Relaxed structures from a DFT study of Ge on S's site in free-standing monolayer 1T-HfS2

They can include metastable forms and reference structures, such as a clean host or a free molecule. Learned potentials proposed many of the starting structures, and made any amorphous part.

A slab (GeHf36S71, charge -1, net moment 3 μB), relaxed in r2SCAN+rVV10:
108
Lattice="21.7999 0 0 -10.8999 18.8793 0 0 0 19" pbc="T T F"
S 1.836 1.034 7.811
S 19.963 1.033 7.813
S 0.001 4.224 7.801
S 3.647 4.203 7.849
S 18.153 4.206 7.84
S 5.459 1.053 7.876
S 9.085 1.054 7.891
S 12.713 1.054 7.896
S 16.339 1.052 7.864
S 7.268 4.199 7.896
S 10.9 4.2 7.907
S 14.53 4.2 7.892
S 5.454 7.344 7.891
S 9.084 7.345 7.913
S 12.714 7.345 7.904
S 16.345 7.345 7.895
S -1.826 7.352 7.863
S 1.827 7.353 7.871
S -3.64 10.491 7.896
S 0.001 10.494 7.89
S 3.639 10.491 7.897
S 7.27 10.488 7.911
S 10.899 10.489 7.913
S 14.53 10.489 7.909
S -5.453 13.632 7.894
S -1.818 13.636 7.9
S 1.818 13.635 7.893
S 5.452 13.631 7.901
S 9.085 13.633 7.896
S 12.715 13.634 7.904
S -7.266 16.771 7.877
S -3.631 16.78 7.893
S -0.001 16.783 7.897
S 3.632 16.779 7.891
S 7.264 16.769 7.874
S 10.901 16.771 7.859
Hf 0 0.016 9.231
Hf -1.81 3.144 9.199
Hf 1.804 3.142 9.214
Hf 3.629 0.002 9.298
Hf 7.263 0.001 9.327
Hf 10.899 0.002 9.336
Hf 14.535 0.001 9.323
Hf 18.169 0.003 9.292
Hf 5.437 3.142 9.319
Hf 9.077 3.146 9.34
Hf 12.717 3.147 9.337
Hf 16.357 3.143 9.314
Hf -3.626 6.289 9.313
Hf 0 6.29 9.286
Hf 3.626 6.287 9.317
Hf 7.262 6.291 9.342
Hf 10.899 6.293 9.349
Hf 14.535 6.292 9.339
Hf -5.45 9.439 9.34
Hf -1.816 9.438 9.323
Hf 1.815 9.438 9.325
Hf 5.448 9.437 9.342
Hf -7.269 12.591 9.344
Hf -3.635 12.587 9.338
Hf -0.001 12.586 9.335
Hf 3.634 12.586 9.34
Hf 7.268 12.59 9.344
Hf 10.899 12.591 9.347
Hf -9.087 15.745 9.325
Hf -5.453 15.735 9.329
Hf -1.818 15.734 9.336
Hf 1.816 15.734 9.335
Hf 5.451 15.735 9.328
Hf 9.084 15.744 9.323
Hf 9.082 9.44 9.352
Hf 12.716 9.441 9.351
S 3.587 2.102 10.724
S 18.216 2.103 10.717
S -1.795 5.198 10.713
S 1.79 5.204 10.725
S -9.106 17.867 10.728
S 9.101 17.87 10.733
S 7.25 2.097 10.766
S 10.9 2.097 10.777
S 14.549 2.098 10.761
S 5.431 5.235 10.761
S 9.077 5.241 10.788
S 12.721 5.24 10.779
S 16.367 5.234 10.764
S -3.625 8.375 10.762
S -0.001 8.373 10.75
S 3.622 8.377 10.765
S 7.26 8.387 10.785
S 10.899 8.39 10.788
S 14.538 8.387 10.783
S -5.45 11.535 10.777
S -1.817 11.531 10.775
S 1.814 11.531 10.77
S 5.448 11.537 10.786
S 9.081 11.542 10.785
S 12.716 11.542 10.792
S -7.274 14.697 10.77
S -3.637 14.687 10.773
S -0.001 14.684 10.772
S 3.636 14.688 10.773
S 7.271 14.698 10.769
S 10.898 14.702 10.77
S -5.464 17.839 10.761
S -1.822 17.832 10.769
S 1.821 17.834 10.775
S 5.461 17.839 10.751
Ge -0.001 2.101 11.199

A slab (GeHf36S71, charge -1, net moment 1 μB), relaxed in HSE06:
108
Lattice="21.8967 0 0 -10.9484 18.9631 0 0 0 19" pbc="T T F"
S 10.942 4.212 7.843
S 14.589 4.213 7.839
S 9.111 7.379 7.848
S 12.764 7.381 7.836
S 16.42 7.384 7.843
S 1.852 1.029 7.901
S 5.475 1.036 7.872
S 9.125 1.044 7.857
S 12.776 1.044 7.856
S 16.428 1.043 7.869
S 20.07 1.044 7.921
S 0.001 4.224 7.904
S 3.613 4.183 7.89
S 7.293 4.21 7.854
S 18.243 4.217 7.851
S -1.817 7.377 7.867
S 1.818 7.368 7.889
S 5.453 7.367 7.871
S -3.641 10.538 7.861
S 0.006 10.532 7.88
S 3.644 10.534 7.882
S 7.288 10.543 7.87
S 10.94 10.548 7.853
S 14.597 10.543 7.851
S -5.466 13.698 7.865
S -1.817 13.691 7.872
S 1.83 13.692 7.88
S 5.474 13.702 7.884
S 9.121 13.721 7.881
S 12.773 13.706 7.867
S -3.643 16.85 7.872
S 0.007 16.849 7.87
S -7.286 16.859 7.88
S 3.657 16.851 7.88
S 7.304 16.866 7.898
S 10.957 16.908 7.912
Hf 3.645 0.002 9.345
Hf 7.297 0.002 9.306
Hf 10.951 0.002 9.296
Hf 14.607 0.007 9.305
Hf 18.265 0.022 9.339
Hf 5.431 3.146 9.287
Hf -1.813 3.154 9.334
Hf 9.107 3.157 9.281
Hf 12.774 3.161 9.275
Hf 16.439 3.165 9.276
Hf -0.008 6.294 9.328
Hf 3.629 6.28 9.31
Hf 7.286 6.309 9.282
Hf 10.942 6.319 9.268
Hf 14.596 6.322 9.263
Hf 18.252 6.303 9.278
Hf -5.474 9.479 9.282
Hf -1.826 9.47 9.307
Hf 1.823 9.465 9.323
Hf 5.467 9.471 9.306
Hf 9.118 9.485 9.286
Hf 12.771 9.489 9.273
Hf -3.65 12.639 9.302
Hf 0.003 12.636 9.312
Hf 3.654 12.64 9.318
Hf -7.304 12.658 9.292
Hf 7.305 12.655 9.31
Hf 10.951 12.66 9.293
Hf -9.135 15.847 9.303
Hf -5.478 15.803 9.313
Hf -1.823 15.802 9.304
Hf 1.832 15.803 9.311
Hf 5.488 15.813 9.327
Hf 9.148 15.845 9.325
Hf 0.029 0.097 9.418
Hf 1.76 3.09 9.387
S 7.311 2.109 10.723
S 10.949 2.113 10.715
S 14.587 2.12 10.718
S 5.478 5.259 10.731
S 9.124 5.269 10.712
S 12.768 5.274 10.703
S 16.407 5.276 10.71
S -3.664 8.429 10.722
S 3.653 8.416 10.743
S 7.303 8.421 10.723
S 10.948 8.426 10.708
S 14.589 8.426 10.707
S -5.478 11.583 10.723
S -1.827 11.587 10.739
S 1.827 11.587 10.749
S 5.48 11.583 10.742
S 9.13 11.586 10.729
S 12.772 11.585 10.721
S -7.291 14.738 10.735
S -3.64 14.741 10.739
S 0.003 14.748 10.741
S 3.649 14.747 10.749
S 10.957 14.748 10.745
S -1.813 17.908 10.734
S 1.823 17.914 10.735
S 3.698 2.091 10.774
S 18.2 2.119 10.756
S -1.852 5.301 10.755
S 1.812 5.26 10.773
S -0.008 8.434 10.751
S 7.306 14.749 10.752
S -9.076 17.879 10.788
S -5.444 17.896 10.752
S 5.459 17.913 10.755
S 9.115 17.921 10.789
Ge -0.045 2.135 11.164

A slab (GeHf36S71, charge -2), relaxed in r2SCAN+rVV10:
108
Lattice="21.7999 0 0 -10.8999 18.8793 0 0 0 19" pbc="T T F"
S 9.079 7.339 7.844
S 12.723 7.339 7.845
S 10.901 10.495 7.845
S 5.435 1.034 7.916
S 9.077 1.036 7.88
S 12.723 1.036 7.881
S 16.365 1.035 7.916
S 3.595 4.173 7.931
S 7.257 4.184 7.871
S 10.901 4.185 7.858
S 14.544 4.184 7.873
S 18.207 4.173 7.933
S -1.797 7.337 7.915
S 1.797 7.337 7.915
S 5.434 7.339 7.87
S 16.365 7.339 7.873
S -3.619 10.49 7.881
S 0 10.486 7.898
S 3.619 10.49 7.88
S 7.258 10.494 7.858
S 14.543 10.494 7.86
S -5.442 13.647 7.882
S -1.814 13.637 7.888
S 1.814 13.637 7.887
S 5.442 13.647 7.881
S 9.079 13.649 7.872
S 12.722 13.649 7.873
S -7.261 16.801 7.917
S -3.636 16.783 7.899
S 0 16.778 7.887
S 3.636 16.783 7.899
S 7.262 16.802 7.917
S 10.9 16.826 7.933
S 1.824 1.044 8.002
S 19.977 1.045 8.003
S 0 4.203 8.002
Hf 7.249 0.01 9.345
Hf 10.9 0.006 9.322
Hf 14.552 0.01 9.345
Hf 5.39 3.142 9.326
Hf 9.064 3.145 9.3
Hf 12.734 3.144 9.301
Hf 16.407 3.144 9.326
Hf -3.601 6.244 9.327
Hf 3.603 6.244 9.327
Hf 7.251 6.283 9.284
Hf 10.9 6.288 9.275
Hf 14.55 6.284 9.289
Hf -5.439 9.425 9.302
Hf -1.817 9.42 9.344
Hf 1.817 9.419 9.343
Hf 5.44 9.425 9.3
Hf 9.079 9.442 9.275
Hf 12.721 9.443 9.276
Hf -7.273 12.603 9.303
Hf -3.638 12.584 9.324
Hf 0 12.579 9.328
Hf 3.639 12.584 9.323
Hf 7.274 12.604 9.301
Hf 10.9 12.605 9.288
Hf -5.467 15.744 9.346
Hf -1.822 15.736 9.329
Hf 1.823 15.736 9.328
Hf 5.469 15.744 9.345
Hf -9.11 15.784 9.326
Hf 9.11 15.785 9.327
Hf 3.599 0.02 9.407
Hf 18.202 0.021 9.407
Hf 0.002 6.257 9.405
Hf 0.001 0.092 9.528
Hf -1.738 3.103 9.529
Hf 1.737 3.103 9.525
S 10.9 2.107 10.741
S 9.088 5.254 10.725
S 12.711 5.253 10.726
S 7.277 8.39 10.725
S 10.9 8.391 10.712
S 14.523 8.391 10.727
S -5.457 11.533 10.742
S 5.458 11.532 10.741
S 9.088 11.528 10.726
S 12.711 11.528 10.727
S 7.288 2.107 10.759
S 14.513 2.106 10.76
S 5.468 5.255 10.758
S 16.332 5.255 10.76
S -3.65 8.405 10.761
S 0.001 8.429 10.798
S 3.651 8.405 10.759
S -1.82 11.547 10.765
S 1.821 11.547 10.765
S -7.263 14.662 10.761
S -3.626 14.676 10.766
S 0 14.684 10.763
S 3.627 14.675 10.765
S 7.264 14.662 10.761
S 10.9 14.663 10.76
S -5.417 17.812 10.799
S -1.806 17.83 10.765
S 1.806 17.829 10.765
S 5.417 17.812 10.799
S 3.715 2.083 10.854
S 18.086 2.083 10.854
S -1.843 5.323 10.854
S 1.844 5.322 10.853
S -9.03 17.768 10.854
S 9.03 17.768 10.854
Ge 0.002 2.099 11.156

A slab (GeHf36S71, charge -2, net moment 2 μB), relaxed in r2SCAN+rVV10:
108
Lattice="21.7999 0 0 -10.8999 18.8793 0 0 0 19" pbc="T T F"
S 9.08 7.349 7.844
S 12.717 7.349 7.844
S 10.899 10.507 7.848
S 1.835 1.028 7.921
S 5.454 1.032 7.884
S 9.084 1.036 7.875
S 12.716 1.036 7.874
S 16.346 1.032 7.886
S 19.965 1.03 7.923
S -0.001 4.193 7.915
S 3.629 4.18 7.88
S 7.273 4.192 7.852
S 10.899 4.192 7.854
S 14.525 4.193 7.851
S 18.167 4.183 7.877
S -1.813 7.335 7.888
S 1.812 7.334 7.889
S 5.437 7.34 7.867
S 16.359 7.342 7.863
S -3.625 10.489 7.874
S 0 10.485 7.894
S 3.625 10.489 7.876
S 7.258 10.501 7.867
S 14.539 10.501 7.865
S -5.444 13.641 7.887
S -1.813 13.631 7.893
S 1.813 13.631 7.895
S 5.444 13.642 7.887
S 9.081 13.664 7.886
S 12.717 13.662 7.883
S -7.26 16.787 7.901
S -3.631 16.775 7.897
S 0 16.772 7.885
S 3.631 16.776 7.898
S 7.261 16.788 7.903
S 10.9 16.849 7.934
Hf 7.266 0.002 9.329
Hf 10.9 0 9.323
Hf 14.535 0.003 9.331
Hf 5.424 3.14 9.3
Hf 9.074 3.145 9.296
Hf 12.722 3.145 9.296
Hf 16.369 3.142 9.299
Hf 0 6.264 9.338
Hf 3.627 6.265 9.316
Hf 7.264 6.288 9.286
Hf 10.899 6.293 9.277
Hf 14.534 6.29 9.285
Hf 18.172 6.266 9.313
Hf -5.448 9.434 9.305
Hf -1.817 9.423 9.33
Hf 1.816 9.423 9.331
Hf 5.448 9.434 9.307
Hf 9.082 9.446 9.287
Hf 12.716 9.447 9.285
Hf -7.273 12.601 9.313
Hf -3.636 12.581 9.328
Hf 0 12.576 9.334
Hf 3.636 12.581 9.33
Hf 7.273 12.601 9.315
Hf 10.899 12.605 9.305
Hf -5.455 15.735 9.341
Hf -1.818 15.729 9.333
Hf 1.819 15.729 9.334
Hf 5.455 15.735 9.343
Hf -9.101 15.779 9.336
Hf 9.1 15.78 9.338
Hf 3.631 0.01 9.361
Hf 18.17 0.013 9.362
Hf 0.002 0.111 9.446
Hf 1.798 3.106 9.367
Hf 19.995 3.111 9.365
S 7.283 2.104 10.746
S 10.9 2.105 10.747
S 14.517 2.105 10.746
S 5.463 5.244 10.743
S 16.335 5.245 10.741
S 9.089 5.251 10.726
S 12.71 5.252 10.726
S 7.276 8.387 10.738
S 10.9 8.389 10.718
S 14.523 8.388 10.736
S 9.087 11.533 10.741
S 12.713 11.533 10.739
S 3.695 2.09 10.792
S 18.105 2.094 10.791
S -1.825 5.248 10.782
S 1.821 5.243 10.782
S -3.645 8.382 10.751
S -0.001 8.389 10.776
S 3.644 8.38 10.753
S -5.458 11.529 10.751
S -1.82 11.528 10.768
S 1.819 11.528 10.77
S 5.458 11.529 10.752
S -7.267 14.676 10.765
S -3.628 14.673 10.778
S 0 14.676 10.771
S 3.629 14.673 10.78
S 7.268 14.677 10.767
S 10.901 14.683 10.774
S -9.056 17.827 10.815
S -5.426 17.822 10.781
S -1.81 17.829 10.767
S 1.811 17.829 10.767
S 5.427 17.824 10.783
S 9.059 17.83 10.815
Ge -0.002 2.148 11.156

A slab (GeHf36S71, charge -2), relaxed in HSE06:
108
Lattice="21.8967 0 0 -10.9484 18.9631 0 0 0 19" pbc="T T F"
S 10.948 4.201 7.843
S 9.117 7.371 7.826
S 12.779 7.371 7.825
S 7.288 10.541 7.842
S 10.948 10.542 7.825
S 14.608 10.541 7.842
S 5.456 1.036 7.912
S 9.116 1.038 7.87
S 12.779 1.038 7.869
S 16.439 1.037 7.91
S 3.604 4.187 7.931
S 7.287 4.2 7.86
S 14.609 4.2 7.859
S 18.292 4.188 7.931
S -1.802 7.368 7.912
S 1.801 7.368 7.912
S 5.456 7.371 7.859
S 16.44 7.371 7.859
S -3.634 10.537 7.869
S 0 10.532 7.89
S 3.633 10.536 7.869
S -5.465 13.709 7.869
S -1.822 13.697 7.876
S 1.821 13.697 7.876
S 5.464 13.709 7.868
S 9.117 13.712 7.857
S 12.779 13.712 7.858
S -7.293 16.88 7.911
S -3.653 16.858 7.89
S -0.001 16.852 7.877
S 3.651 16.858 7.889
S 7.293 16.88 7.909
S 10.948 16.908 7.929
S 1.832 1.05 8.006
S 20.065 1.05 8.004
S 0 4.222 8.006
Hf 7.28 0.009 9.334
Hf 10.948 0.006 9.308
Hf 14.616 0.01 9.332
Hf 5.413 3.157 9.315
Hf 9.105 3.157 9.285
Hf 12.79 3.157 9.284
Hf 16.482 3.158 9.314
Hf -3.617 6.27 9.314
Hf 3.616 6.27 9.314
Hf 7.282 6.311 9.266
Hf 10.948 6.315 9.253
Hf 14.614 6.312 9.265
Hf -5.463 9.467 9.283
Hf -1.825 9.461 9.333
Hf 1.824 9.461 9.333
Hf 5.463 9.467 9.284
Hf 9.118 9.485 9.252
Hf 12.778 9.485 9.252
Hf -3.655 12.639 9.307
Hf 0 12.635 9.314
Hf 3.654 12.639 9.307
Hf -7.306 12.659 9.283
Hf 7.305 12.659 9.283
Hf 10.948 12.661 9.264
Hf -5.493 15.814 9.333
Hf -1.831 15.806 9.314
Hf 1.83 15.806 9.314
Hf 5.492 15.814 9.332
Hf -9.152 15.857 9.313
Hf 9.151 15.857 9.312
Hf 3.611 0.021 9.404
Hf 18.285 0.022 9.401
Hf 0 6.278 9.404
Hf 0 0.102 9.534
Hf -1.736 3.109 9.535
Hf 1.735 3.109 9.536
S 7.322 2.117 10.743
S 10.948 2.116 10.722
S 14.574 2.117 10.741
S 5.495 5.28 10.74
S 9.129 5.278 10.702
S 12.767 5.278 10.702
S 16.401 5.28 10.739
S -3.671 8.444 10.741
S 3.67 8.444 10.742
S 7.311 8.428 10.702
S 10.948 8.428 10.684
S 14.585 8.428 10.701
S -5.483 11.584 10.72
S -1.83 11.6 10.748
S 1.829 11.6 10.748
S 5.482 11.584 10.72
S 9.13 11.578 10.7
S 12.766 11.578 10.701
S -7.297 14.723 10.741
S -3.643 14.739 10.748
S 0 14.749 10.745
S 3.642 14.74 10.747
S 7.296 14.724 10.74
S 10.948 14.725 10.738
S -1.813 17.907 10.749
S 1.813 17.908 10.748
S 3.738 2.093 10.847
S 18.158 2.093 10.845
S -1.858 5.351 10.846
S 1.857 5.351 10.847
S 0 8.471 10.786
S -9.068 17.839 10.846
S 9.067 17.839 10.844
S -5.438 17.888 10.786
S 5.437 17.888 10.784
Ge -0.001 2.105 11.175

A slab (GeHf36S71, charge +2), relaxed in HSE06:
108
Lattice="21.8967 0 0 -10.9484 18.9631 0 0 0 19" pbc="T T F"
S 1.896 1.013 7.57
S 5.559 1.086 7.821
S 20.06 1.115 7.764
S -0.059 4.194 7.764
S 3.785 4.265 7.757
S 18.086 4.307 7.832
S 10.972 16.714 7.756
S -7.284 16.767 7.821
S 16.391 1.091 7.937
S -1.873 7.383 7.937
S 1.843 7.375 7.908
S -3.622 16.84 7.925
S 7.308 16.84 7.908
S 9.159 1.082 7.981
S 12.773 1.083 8.006
S 7.356 4.247 7.98
S 14.563 4.246 8.039
S 5.51 7.376 7.999
S 16.377 7.389 8.039
S -3.675 10.521 8.006
S 0.001 10.53 7.964
S 3.673 10.526 7.99
S 7.324 10.52 8.043
S 12.773 13.629 7.98
S -5.481 13.651 7.981
S -1.819 13.679 7.976
S 1.838 13.688 7.984
S 5.494 13.679 7.99
S 9.141 13.664 7.999
S 0.017 16.86 7.976
S 3.654 16.858 7.964
S 10.952 4.24 8.063
S 9.14 7.378 8.082
S 12.76 7.382 8.103
S 10.953 10.519 8.082
S 14.577 10.519 8.063
Hf 1.915 3.185 8.877
Hf 10.973 18.873 8.877
Hf 19.856 3.285 9.041
Hf -7.244 18.931 9.049
Hf 18.245 0.003 9.277
Hf 5.544 3.181 9.281
Hf -0.004 6.321 9.277
Hf 12.79 15.732 9.28
Hf -5.443 15.786 9.345
Hf -3.62 18.944 9.345
Hf 16.342 3.157 9.433
Hf 3.657 6.334 9.361
Hf -3.687 6.393 9.433
Hf -1.814 9.489 9.391
Hf 1.826 9.479 9.379
Hf 5.478 9.484 9.446
Hf -3.633 12.638 9.418
Hf 0.012 12.639 9.411
Hf 3.655 12.639 9.423
Hf 7.299 12.638 9.446
Hf -1.806 15.792 9.387
Hf 1.833 15.794 9.411
Hf 5.477 15.803 9.379
Hf 9.116 15.789 9.36
Hf 3.648 18.95 9.391
Hf 0.012 18.951 9.417
Hf 9.142 3.15 9.472
Hf 12.751 3.161 9.48
Hf 7.309 6.335 9.487
Hf 10.946 6.324 9.542
Hf 14.579 6.331 9.525
Hf -5.486 9.499 9.48
Hf 9.127 9.48 9.52
Hf 12.769 9.482 9.542
Hf -7.281 12.631 9.472
Hf 10.941 12.626 9.487
S 3.49 2.062 10.587
S 1.784 5.052 10.595
S -9.164 18.071 10.587
S 9.29 18.053 10.595
S 18.369 2.141 10.681
S -1.793 5.145 10.681
S -5.559 17.959 10.678
S 7.23 2.086 10.797
S 5.414 5.193 10.8
S 0.008 8.346 10.781
S 3.619 8.369 10.827
S -1.811 11.572 10.842
S 1.827 11.559 10.836
S 0.003 14.747 10.837
S -7.315 14.819 10.796
S -3.66 14.772 10.819
S 3.676 14.762 10.836
S 7.335 14.805 10.827
S 10.983 14.839 10.8
S -1.849 17.907 10.819
S 1.847 17.906 10.842
S 5.549 17.943 10.78
S 10.941 2.079 10.895
S 14.622 2.081 10.876
S 9.093 5.242 10.927
S 12.776 5.246 10.949
S 16.459 5.246 10.876
S -3.615 8.42 10.876
S 7.268 8.419 10.919
S 14.618 8.436 10.949
S -5.453 11.609 10.895
S 5.47 11.591 10.873
S 9.116 11.62 10.919
S 12.78 11.628 10.927
S 10.938 8.434 10.969
Ge 1.276 1.371 11.43

A slab (GeHf36S71, charge +1, net moment 3 μB), relaxed in HSE06:
108
Lattice="21.8967 0 0 -10.9484 18.9631 0 0 0 19" pbc="T T F"
S 1.81 1.062 7.887
S 5.487 1.065 7.93
S 16.41 1.066 7.938
S 20.085 1.062 7.891
S -0.001 4.197 7.889
S 3.734 4.263 7.876
S 18.161 4.263 7.883
S -1.843 7.38 7.934
S 1.841 7.38 7.93
S -0.001 10.539 7.941
S -7.303 16.839 7.932
S 7.303 16.84 7.936
S 10.948 16.757 7.88
S -3.647 16.854 7.942
S 3.647 16.856 7.946
S 9.129 1.061 7.953
S 12.769 1.062 7.957
S 7.313 4.222 7.958
S 10.95 4.222 7.965
S 14.585 4.223 7.966
S 5.488 7.382 7.957
S 9.128 7.377 7.97
S 12.771 7.377 7.974
S 16.408 7.382 7.965
S -3.659 10.535 7.956
S 3.659 10.536 7.951
S 7.306 10.532 7.963
S 10.949 10.532 7.972
S 14.592 10.531 7.967
S -5.479 13.687 7.955
S -1.827 13.695 7.952
S 1.826 13.696 7.952
S 5.479 13.689 7.955
S 9.125 13.681 7.963
S 12.773 13.68 7.963
S 0.001 16.858 7.953
Hf 1.94 3.229 9.177
Hf 19.956 3.228 9.18
Hf 10.949 18.83 9.176
Hf 0 6.342 9.334
Hf -7.282 18.953 9.333
Hf 7.282 18.954 9.339
Hf 5.516 3.157 9.391
Hf 9.134 3.163 9.395
Hf 12.762 3.163 9.4
Hf 16.38 3.158 9.4
Hf 7.31 6.327 9.402
Hf 10.949 6.325 9.409
Hf 14.587 6.328 9.411
Hf -3.668 6.359 9.398
Hf 3.669 6.36 9.391
Hf -1.824 9.494 9.369
Hf 1.824 9.494 9.366
Hf 5.482 9.491 9.393
Hf 9.127 9.48 9.407
Hf 12.77 9.48 9.41
Hf 16.415 9.49 9.399
Hf -3.647 12.644 9.387
Hf 0 12.647 9.382
Hf 3.647 12.644 9.385
Hf 7.296 12.632 9.396
Hf 10.948 12.63 9.408
Hf 14.601 12.632 9.398
Hf -9.101 15.768 9.395
Hf -5.464 15.798 9.369
Hf -1.821 15.801 9.383
Hf 1.821 15.801 9.385
Hf 5.464 15.798 9.372
Hf 9.1 15.769 9.397
Hf -3.639 18.957 9.367
Hf 0 18.96 9.388
Hf 3.64 18.957 9.374
S 3.601 2.121 10.742
S 18.297 2.121 10.748
S -1.81 5.219 10.745
S 1.813 5.219 10.742
S -9.159 17.947 10.743
S 9.161 17.946 10.745
S 7.294 2.097 10.82
S 10.947 2.101 10.83
S 14.601 2.097 10.828
S 5.465 5.263 10.816
S 9.122 5.263 10.835
S 12.772 5.264 10.839
S 16.432 5.263 10.825
S -3.638 8.431 10.825
S 0.001 8.407 10.792
S 3.639 8.43 10.819
S 7.294 8.43 10.833
S 10.947 8.428 10.841
S 14.602 8.431 10.84
S -5.468 11.593 10.83
S -1.821 11.583 10.815
S 1.822 11.582 10.813
S 5.468 11.591 10.827
S 9.119 11.591 10.836
S 12.777 11.592 10.838
S -0.001 14.749 10.819
S -7.291 14.758 10.824
S -3.653 14.755 10.815
S 3.652 14.754 10.816
S 7.292 14.757 10.825
S 10.949 14.76 10.822
S -5.493 17.921 10.791
S -1.832 17.91 10.814
S 1.83 17.909 10.817
S 5.493 17.92 10.797
Ge 0.003 2.108 11.124

A slab (GeHf36S71, net moment 2 μB), relaxed in HSE06:
108
Lattice="21.8967 0 0 -10.9484 18.9631 0 0 0 19" pbc="T T F"
S 1.846 1.036 7.799
S 20.05 1.033 7.793
S 0.003 4.246 7.783
S 3.666 4.224 7.835
S 18.227 4.226 7.826
S 10.948 16.842 7.845
S 5.485 1.056 7.863
S 9.126 1.059 7.888
S 12.768 1.058 7.887
S 16.41 1.056 7.86
S 7.302 4.218 7.888
S 10.947 4.219 7.898
S 14.593 4.218 7.885
S -1.835 7.385 7.858
S 1.835 7.385 7.86
S 5.478 7.377 7.889
S 9.124 7.377 7.904
S 12.769 7.377 7.902
S 16.416 7.378 7.885
S -3.657 10.537 7.887
S 0 10.54 7.88
S 3.656 10.537 7.89
S 7.302 10.534 7.902
S 10.947 10.535 7.906
S 14.593 10.534 7.9
S -5.478 13.691 7.89
S -1.827 13.695 7.89
S 1.826 13.695 7.89
S 5.477 13.69 7.891
S 9.124 13.692 7.892
S 12.771 13.692 7.892
S -7.297 16.844 7.865
S 7.296 16.843 7.864
S -3.647 16.854 7.882
S 0 16.857 7.889
S 3.646 16.853 7.881
Hf -0.001 0.02 9.205
Hf -1.818 3.157 9.17
Hf 1.81 3.155 9.185
Hf 3.647 0.001 9.28
Hf 7.297 0.001 9.311
Hf 10.948 0.001 9.323
Hf 14.599 0.001 9.308
Hf 18.248 0.002 9.276
Hf 5.461 3.156 9.302
Hf 9.118 3.161 9.327
Hf 12.774 3.161 9.325
Hf 16.429 3.157 9.298
Hf -3.643 6.317 9.297
Hf 0 6.32 9.27
Hf 3.642 6.315 9.302
Hf 7.295 6.319 9.328
Hf 10.948 6.321 9.337
Hf 14.6 6.32 9.325
Hf -5.475 9.481 9.326
Hf -1.825 9.481 9.308
Hf 1.824 9.48 9.31
Hf 5.473 9.48 9.33
Hf 9.122 9.482 9.34
Hf 12.773 9.483 9.338
Hf -7.302 12.648 9.33
Hf -3.651 12.642 9.324
Hf -0.001 12.642 9.321
Hf 3.65 12.642 9.326
Hf 7.301 12.646 9.331
Hf 10.948 12.647 9.331
Hf -9.128 15.817 9.307
Hf -5.477 15.804 9.312
Hf -1.826 15.804 9.32
Hf 1.825 15.803 9.321
Hf 5.476 15.805 9.313
Hf 9.126 15.815 9.307
S 3.6 2.112 10.696
S 7.283 2.106 10.746
S 14.615 2.107 10.743
S 18.301 2.115 10.689
S -1.801 5.218 10.687
S 1.797 5.222 10.693
S 5.455 5.258 10.743
S 16.44 5.257 10.737
S -3.64 8.413 10.743
S -0.002 8.41 10.728
S 3.639 8.414 10.747
S -7.305 14.763 10.749
S 7.304 14.764 10.75
S 10.948 14.77 10.748
S -9.146 17.95 10.703
S -5.488 17.919 10.733
S 5.487 17.92 10.731
S 9.144 17.952 10.702
S 10.949 2.107 10.757
S 9.117 5.265 10.764
S 12.779 5.265 10.763
S 7.293 8.424 10.766
S 10.948 8.428 10.772
S 14.603 8.424 10.763
S -5.473 11.588 10.759
S -1.825 11.582 10.75
S 1.823 11.583 10.752
S 5.473 11.589 10.761
S 9.123 11.595 10.768
S 12.773 11.595 10.767
S -0.001 14.75 10.753
S -3.654 14.753 10.752
S 3.653 14.753 10.752
S -1.83 17.912 10.751
S 1.83 17.913 10.75
Ge 0 2.107 11.217
